Relaxed structures from a DFT study of CH3CC adsorbed on Ru(10-11)

They can include metastable forms and reference structures, such as a clean host or a free molecule. Learned potentials proposed many of the starting structures, and made any amorphous part.

A slab (C3H3Ru56), relaxed in rev-vdW-DF2 with the first 28 atoms held:
62
Lattice="9.7555 0 0 -4.8777 9.4871 0 0 0 22.5" pbc="T T F"
Ru 3.493 0 6
Ru 8.371 1.355 6
Ru 3.493 2.711 6
Ru -1.385 4.066 6
Ru 3.493 5.421 6
Ru -1.385 6.777 6
Ru 3.493 8.132 6
Ru 0.866 0 6.343
Ru 5.743 1.355 6.343
Ru 0.866 2.711 6.343
Ru 5.744 4.066 6.343
Ru 0.866 5.421 6.343
Ru 5.744 6.777 6.343
Ru 0.866 8.132 6.343
Ru 7.241 0 8.058
Ru 2.363 1.355 8.058
Ru 7.241 2.711 8.058
Ru 2.363 4.066 8.058
Ru -2.515 5.421 8.058
Ru 2.363 6.777 8.058
Ru -2.515 8.132 8.058
Ru 4.614 0 8.401
Ru -0.264 1.355 8.401
Ru 4.614 2.711 8.401
Ru -0.264 4.066 8.401
Ru 4.614 5.421 8.401
Ru -0.264 6.777 8.401
Ru 4.614 8.132 8.401
Ru 1.23 2.713 10.14
Ru 6.093 4.072 10.136
Ru 6.094 6.781 10.137
Ru 1.226 8.145 10.143
Ru 1.207 0.005 10.152
Ru 6.088 1.364 10.153
Ru 1.239 5.427 10.152
Ru 8.348 0.009 10.494
Ru 3.47 1.355 10.493
Ru 8.349 2.72 10.483
Ru 3.473 4.067 10.486
Ru -1.409 5.426 10.454
Ru 3.472 6.785 10.487
Ru -1.408 8.132 10.485
Ru 5.011 0.006 12.145
Ru 0.136 1.365 12.144
Ru 4.995 5.424 12.141
Ru 5.004 2.72 12.151
Ru 0.15 4.089 12.181
Ru 0.146 6.767 12.18
Ru 5.002 8.135 12.153
Ru 7.217 1.367 12.425
Ru 2.362 2.685 12.436
Ru 2.362 8.168 12.435
Ru -2.541 9.482 12.423
Ru 7.214 4.05 12.473
Ru 2.4 5.428 12.463
Ru -2.545 6.8 12.466
C -1.168 5.417 13.298
C 0.093 5.439 13.871
C 0.603 5.444 15.272
H 1.702 5.468 15.318
H 0.257 4.539 15.799
H 0.216 6.327 15.807

A slab (C3H3Ru56), relaxed in rev-vdW-DF2 with the first 28 atoms held:
62
Lattice="9.7555 0 0 -4.8777 9.4871 0 0 0 22.5" pbc="T T F"
Ru 3.493 0 6
Ru 8.371 1.355 6
Ru 3.493 2.711 6
Ru -1.385 4.066 6
Ru 3.493 5.421 6
Ru -1.385 6.777 6
Ru 3.493 8.132 6
Ru 0.866 0 6.343
Ru 5.743 1.355 6.343
Ru 0.866 2.711 6.343
Ru 5.744 4.066 6.343
Ru 0.866 5.421 6.343
Ru 5.744 6.777 6.343
Ru 0.866 8.132 6.343
Ru 7.241 0 8.058
Ru 2.363 1.355 8.058
Ru 7.241 2.711 8.058
Ru 2.363 4.066 8.058
Ru -2.515 5.421 8.058
Ru 2.363 6.777 8.058
Ru -2.515 8.132 8.058
Ru 4.614 0 8.401
Ru -0.264 1.355 8.401
Ru 4.614 2.711 8.401
Ru -0.264 4.066 8.401
Ru 4.614 5.421 8.401
Ru -0.264 6.777 8.401
Ru 4.614 8.132 8.401
Ru 1.228 0.008 10.146
Ru 6.11 4.069 10.13
Ru 1.221 5.44 10.14
Ru 1.204 8.136 10.101
Ru 6.095 1.356 10.154
Ru 1.216 2.725 10.16
Ru 6.114 6.777 10.155
Ru 3.463 1.367 10.485
Ru 8.352 2.709 10.486
Ru 3.473 4.082 10.491
Ru -1.406 5.425 10.482
Ru 3.469 6.789 10.47
Ru -1.405 8.146 10.476
Ru 3.478 9.481 10.502
Ru 0.143 1.386 12.148
Ru 5.01 2.711 12.136
Ru 0.131 4.086 12.147
Ru 0.156 6.793 12.128
Ru 0.148 9.482 12.14
Ru 5.024 5.424 12.194
Ru 4.986 8.151 12.208
Ru 2.356 0.009 12.431
Ru 7.214 1.384 12.428
Ru 2.343 2.712 12.431
Ru 7.207 4.075 12.426
Ru -2.477 6.797 12.438
Ru 2.36 5.371 12.489
Ru 2.351 8.187 12.543
C 3.763 6.61 13.348
C 3.888 7.831 13.975
C 4.025 8.322 15.371
H 4.111 9.416 15.402
H 4.926 7.885 15.832
H 3.152 8.017 15.971

A slab (C3H3Ru56), relaxed in rev-vdW-DF2 with the first 28 atoms held:
62
Lattice="9.7555 0 0 -4.8777 9.4871 0 0 0 22.5" pbc="T T F"
Ru 3.493 0 6
Ru 8.371 1.355 6
Ru 3.493 2.711 6
Ru -1.385 4.066 6
Ru 3.493 5.421 6
Ru -1.385 6.777 6
Ru 3.493 8.132 6
Ru 0.866 0 6.343
Ru 5.743 1.355 6.343
Ru 0.866 2.711 6.343
Ru 5.744 4.066 6.343
Ru 0.866 5.421 6.343
Ru 5.744 6.777 6.343
Ru 0.866 8.132 6.343
Ru 7.241 0 8.058
Ru 2.363 1.355 8.058
Ru 7.241 2.711 8.058
Ru 2.363 4.066 8.058
Ru -2.515 5.421 8.058
Ru 2.363 6.777 8.058
Ru -2.515 8.132 8.058
Ru 4.614 0 8.401
Ru -0.264 1.355 8.401
Ru 4.614 2.711 8.401
Ru -0.264 4.066 8.401
Ru 4.614 5.421 8.401
Ru -0.264 6.777 8.401
Ru 4.614 8.132 8.401
Ru 1.239 2.715 10.132
Ru 1.236 8.142 10.132
Ru 1.219 0.001 10.152
Ru 6.099 1.366 10.155
Ru 6.108 4.072 10.154
Ru 1.223 5.427 10.165
Ru 6.108 6.782 10.159
Ru 8.347 0.016 10.482
Ru 3.47 1.35 10.482
Ru -1.383 2.718 10.479
Ru 3.477 4.069 10.475
Ru -1.414 5.425 10.467
Ru 3.478 6.785 10.476
Ru -1.384 8.132 10.481
Ru 5.006 0.017 12.142
Ru 0.132 1.355 12.143
Ru 4.991 2.716 12.139
Ru 4.978 5.427 12.139
Ru 4.987 8.138 12.142
Ru 0.159 4.091 12.202
Ru 0.157 6.762 12.203
Ru 7.212 1.365 12.429
Ru 2.339 2.71 12.43
Ru 2.399 5.428 12.434
Ru 2.337 8.145 12.429
Ru -2.545 9.484 12.423
Ru 7.202 4.007 12.496
Ru -2.554 6.846 12.497
C -1.003 5.425 13.303
C -2.171 5.415 14.025
C -2.589 5.431 15.452
H 6.073 5.409 15.547
H -2.209 6.34 15.948
H -2.17 4.556 15.976
